Relaxed structures: P-4m2 AlInAs2(100) [zincblende (110)] on Pnma LaLuO3(100)

2 cells of AlInAs2(100) on 1 of LaLuO3(100), with [001] along [001]; the film is strained by +0.2% and −2.0% in the plane and +0.9% along its normal. The learned potential PET-MAD placed the film on the substrate, for up to three pairs of terminations. DFT then relaxed up to 6 Å on each side of the interface, with the rest of the substrate held and the rest of the film rigid, and the same atoms of each slab alone.

The interface (12 Al, 24 As, 12 In, 14 La, 14 Lu and 42 O atoms), relaxed in r2SCAN+rVV10:
118
Lattice="5.7778 0 0 0 8.2952 0 0 0 57.6" pbc="T T F"
O 3.693 0.135 6.619
O 3.691 4.013 6.619
O 0.62 2.074 7.164
La 2.971 6.224 7.262
Lu 5.632 0.097 7.516
Lu 5.629 4.053 7.515
La 2.863 2.075 7.622
O 5.24 6.221 7.671
O 1.671 4.697 8.656
O 1.673 7.745 8.656
O 4.712 0.478 9.34
O 4.71 3.668 9.34
O 2.211 2.074 10.123
La 0.128 6.221 10.109
Lu 2.869 0.005 10.421
Lu 2.869 4.143 10.422
O 3.552 6.222 10.677
La 5.707 2.074 10.781
O 1.131 4.659 11.629
O 1.131 7.784 11.629
O 4.02 0.511 12.257
O 4.02 3.636 12.257
La 2.809 6.221 13.143
O 0.673 2.074 13.15
Lu 0 0 13.432
Lu 0 4.148 13.432
La 2.969 2.074 13.721
O 5.105 6.221 13.713
O 1.758 4.659 14.607
O 1.758 7.784 14.607
O 4.647 0.511 15.235
O 4.647 3.636 15.235
O 2.216 2.074 16.128
La 0.08 6.221 16.121
Lu 2.889 0 16.41
Lu 2.889 4.148 16.41
La 5.698 2.074 16.699
O 3.562 6.221 16.691
O 1.131 4.659 17.585
O 1.131 7.784 17.585
O 4.02 0.511 18.213
O 4.02 3.636 18.213
O 0.673 2.074 19.106
La 2.809 6.221 19.099
Lu 0 0 19.388
Lu 0 4.148 19.388
La 2.969 2.074 19.677
O 5.105 6.221 19.669
O 1.758 4.659 20.563
O 1.758 7.784 20.563
O 4.646 0.532 21.159
O 4.647 3.615 21.16
O 2.292 2.073 22.217
Lu 2.912 4.163 22.292
La 0.062 6.221 22.285
Lu 2.912 8.277 22.292
La 5.705 2.072 22.629
O 3.483 6.22 22.556
O 1.229 4.524 23.601
O 1.228 7.918 23.6
O 4.09 0.41 24.116
O 4.088 3.735 24.119
O 5.284 6.22 24.788
O 0.483 2.072 24.949
La 2.919 6.217 24.946
La 2.754 2.07 25.126
Lu 0.031 4.21 25.372
Lu 0.031 8.229 25.372
O 1.973 4.308 26.371
O 1.973 8.119 26.37
As 4.29 2.06 27.698
As 4.394 6.208 27.747
Al 2.887 4.212 27.884
Al 2.888 8.209 27.883
In 5.748 2.058 29.876
As 1.558 4.128 29.945
As 1.559 8.284 29.945
In 5.769 6.206 29.95
As 4.213 2.057 31.997
Al 2.873 4.122 32.023
As 4.188 6.205 32.02
Al 2.873 8.287 32.023
In 5.76 2.053 34.105
As 1.561 4.13 34.106
In 5.76 6.201 34.105
As 1.561 8.277 34.106
As 4.194 2.05 36.194
Al 2.872 4.126 36.196
As 4.194 6.198 36.194
Al 2.872 8.273 36.196
In 5.76 2.053 38.283
As 1.561 4.13 38.285
In 5.76 6.201 38.283
As 1.561 8.277 38.285
As 4.194 2.05 40.372
Al 2.872 4.126 40.374
As 4.194 6.198 40.372
Al 2.872 8.273 40.374
In 5.76 2.053 42.462
As 1.561 4.13 42.463
In 5.76 6.201 42.462
As 1.561 8.277 42.463
As 4.194 2.05 44.55
Al 2.872 4.126 44.552
As 4.194 6.198 44.55
Al 2.872 8.273 44.552
In 5.777 2.052 46.611
In 5.777 6.199 46.611
As 1.589 4.126 46.655
As 1.589 8.274 46.655
As 4.199 2.05 48.719
As 4.199 6.198 48.719
Al 2.873 4.124 48.795
Al 2.873 8.272 48.795
In 0.422 2.051 50.35
In 0.422 6.199 50.35
As 1.794 4.123 51.004
As 1.794 8.271 51.004

The strained slab of P-4m2 AlInAs2(100) [zincblende (110)] alone (12 Al, 24 As and 12 In atoms), relaxed in r2SCAN+rVV10:
48
Lattice="5.7778 0 0 0 8.2952 0 0 0 38.4" pbc="T T F"
As 4.343 2.044 7.446
As 4.343 6.192 7.446
Al 3.276 4.118 8.217
Al 3.276 8.266 8.217
In 5.721 2.044 9.714
In 5.721 6.192 9.715
As 1.531 4.118 9.908
As 1.531 8.265 9.908
As 4.223 2.042 11.903
As 4.223 6.19 11.903
Al 2.882 4.116 11.975
Al 2.882 8.264 11.975
In 5.755 2.038 14.033
As 1.556 4.114 14.034
In 5.755 6.186 14.033
As 1.556 8.262 14.034
As 4.189 2.035 16.121
Al 2.867 4.11 16.123
As 4.189 6.182 16.121
Al 2.867 8.258 16.123
In 5.755 2.038 18.211
As 1.556 4.114 18.212
In 5.755 6.186 18.211
As 1.556 8.262 18.212
As 4.189 2.035 20.3
Al 2.867 4.11 20.301
As 4.189 6.182 20.3
Al 2.867 8.258 20.301
In 5.755 2.038 22.389
As 1.556 4.114 22.39
In 5.755 6.186 22.389
As 1.556 8.262 22.39
As 4.189 2.035 24.478
Al 2.867 4.11 24.48
As 4.189 6.182 24.478
Al 2.867 8.258 24.48
In 5.772 2.036 26.538
In 5.772 6.184 26.538
As 1.584 4.111 26.582
As 1.584 8.258 26.582
As 4.194 2.035 28.647
As 4.194 6.182 28.647
Al 2.868 4.109 28.723
Al 2.868 8.256 28.723
In 0.417 2.036 30.278
In 0.417 6.183 30.278
As 1.789 4.108 30.931
As 1.789 8.255 30.931

The interface (12 Al, 24 As, 12 In, 14 La, 14 Lu and 42 O atoms), relaxed in r2SCAN+rVV10:
118
Lattice="5.7778 0 0 0 8.2952 0 0 0 60.48" pbc="T T F"
O 3.693 0.135 7.896
O 3.691 4.013 7.896
O 0.62 2.074 8.441
La 2.971 6.224 8.539
Lu 5.632 0.097 8.794
Lu 5.629 4.053 8.792
La 2.863 2.075 8.899
O 5.24 6.221 8.948
O 1.671 4.697 9.934
O 1.673 7.745 9.933
O 4.712 0.478 10.617
O 4.71 3.668 10.617
O 2.211 2.074 11.4
La 0.128 6.221 11.386
Lu 2.869 0.005 11.698
Lu 2.869 4.143 11.699
O 3.552 6.222 11.954
La 5.707 2.074 12.058
O 1.131 4.659 12.906
O 1.131 7.784 12.906
O 4.02 0.511 13.534
O 4.02 3.636 13.534
O 0.673 2.074 14.427
La 2.809 6.221 14.42
Lu 0 0 14.709
Lu 0 4.148 14.709
La 2.969 2.074 14.998
O 5.105 6.221 14.99
O 1.758 4.659 15.884
O 1.758 7.784 15.884
O 4.647 0.511 16.512
O 4.647 3.636 16.512
O 2.216 2.074 17.405
La 0.08 6.221 17.398
Lu 2.889 0 17.687
Lu 2.889 4.148 17.687
La 5.698 2.074 17.976
O 3.562 6.221 17.968
O 1.131 4.659 18.862
O 1.131 7.784 18.862
O 4.02 0.511 19.49
O 4.02 3.636 19.49
O 0.673 2.074 20.383
La 2.809 6.221 20.376
Lu 0 0 20.665
Lu 0 4.148 20.665
O 5.105 6.221 20.946
La 2.969 2.074 20.954
O 1.758 4.659 21.84
O 1.758 7.784 21.84
O 4.64 0.522 22.439
O 4.64 3.624 22.439
O 2.271 2.073 23.464
La 0.05 6.221 23.498
Lu 2.904 4.154 23.587
Lu 2.904 8.286 23.588
La 5.697 2.073 23.911
O 3.485 6.22 23.855
O 1.176 4.548 24.827
O 1.175 7.894 24.826
O 4.087 0.457 25.402
O 4.086 3.688 25.403
O 5.237 6.22 26.195
O 0.52 2.072 26.252
La 2.91 6.217 26.258
La 2.789 2.071 26.54
Lu 0.063 4.21 26.608
Lu 0.063 8.229 26.607
O 1.996 4.331 27.546
O 1.995 8.099 27.545
As 4.477 2.059 29.178
As 4.6 6.205 29.245
In 2.913 4.215 29.469
In 2.914 8.201 29.467
Al 5.634 2.057 31.347
As 1.194 4.128 31.406
Al 5.639 6.205 31.43
As 1.195 8.281 31.405
As 4.368 2.056 33.478
In 2.771 4.115 33.494
As 4.334 6.204 33.515
In 2.771 8.292 33.494
Al 5.663 2.054 35.584
As 1.207 4.126 35.582
Al 5.663 6.201 35.584
As 1.207 8.273 35.582
As 4.352 2.058 37.673
In 2.773 4.129 37.672
As 4.352 6.206 37.673
In 2.773 8.277 37.672
Al 5.663 2.054 39.762
As 1.207 4.126 39.761
Al 5.663 6.201 39.762
As 1.207 8.273 39.761
As 4.352 2.058 41.851
In 2.773 4.129 41.85
As 4.352 6.206 41.851
In 2.773 8.277 41.85
Al 5.663 2.054 43.941
As 1.207 4.126 43.939
Al 5.663 6.201 43.941
As 1.207 8.273 43.939
As 4.352 2.058 46.03
In 2.773 4.129 46.029
As 4.352 6.206 46.03
In 2.773 8.277 46.029
Al 5.682 2.061 48.088
As 1.237 4.135 48.148
Al 5.682 6.208 48.088
As 1.237 8.282 48.148
As 4.33 2.057 50.146
As 4.33 6.204 50.146
In 2.74 4.13 50.333
In 2.74 8.278 50.333
Al 0.284 2.063 51.845
Al 0.284 6.211 51.845
As 1.355 4.134 52.595
As 1.355 8.281 52.595

The strained slab of P-4m2 AlInAs2(100) [zincblende (110)] alone (12 Al, 24 As and 12 In atoms), relaxed in r2SCAN+rVV10:
48
Lattice="5.7778 0 0 0 8.2952 0 0 0 38.4" pbc="T T F"
As 4.573 2.043 7.458
As 4.573 6.191 7.458
In 3.198 4.117 8.101
In 3.198 8.265 8.101
Al 5.647 2.043 9.671
As 1.208 4.117 9.741
Al 5.647 6.191 9.671
As 1.208 8.265 9.741
As 4.375 2.041 11.816
In 2.785 4.114 11.848
As 4.375 6.188 11.816
In 2.785 8.262 11.848
Al 5.661 2.04 13.919
As 1.205 4.112 13.917
Al 5.661 6.188 13.919
As 1.205 8.26 13.917
As 4.35 2.045 16.008
In 2.771 4.116 16.007
As 4.35 6.192 16.008
In 2.771 8.263 16.007
Al 5.661 2.04 18.097
As 1.205 4.112 18.095
Al 5.661 6.188 18.097
As 1.205 8.26 18.095
As 4.35 2.045 20.186
In 2.771 4.116 20.185
As 4.35 6.192 20.186
In 2.771 8.263 20.185
Al 5.661 2.04 22.275
As 1.205 4.112 22.274
Al 5.661 6.188 22.275
As 1.205 8.26 22.274
As 4.35 2.045 24.364
In 2.771 4.116 24.363
As 4.35 6.192 24.364
In 2.771 8.263 24.363
Al 5.68 2.047 26.422
Al 5.68 6.195 26.422
As 1.234 4.121 26.483
As 1.234 8.269 26.483
As 4.328 2.043 28.481
As 4.328 6.191 28.481
In 2.738 4.117 28.667
In 2.738 8.264 28.667
Al 0.282 2.05 30.179
Al 0.282 6.197 30.179
As 1.352 4.12 30.93
As 1.352 8.268 30.93
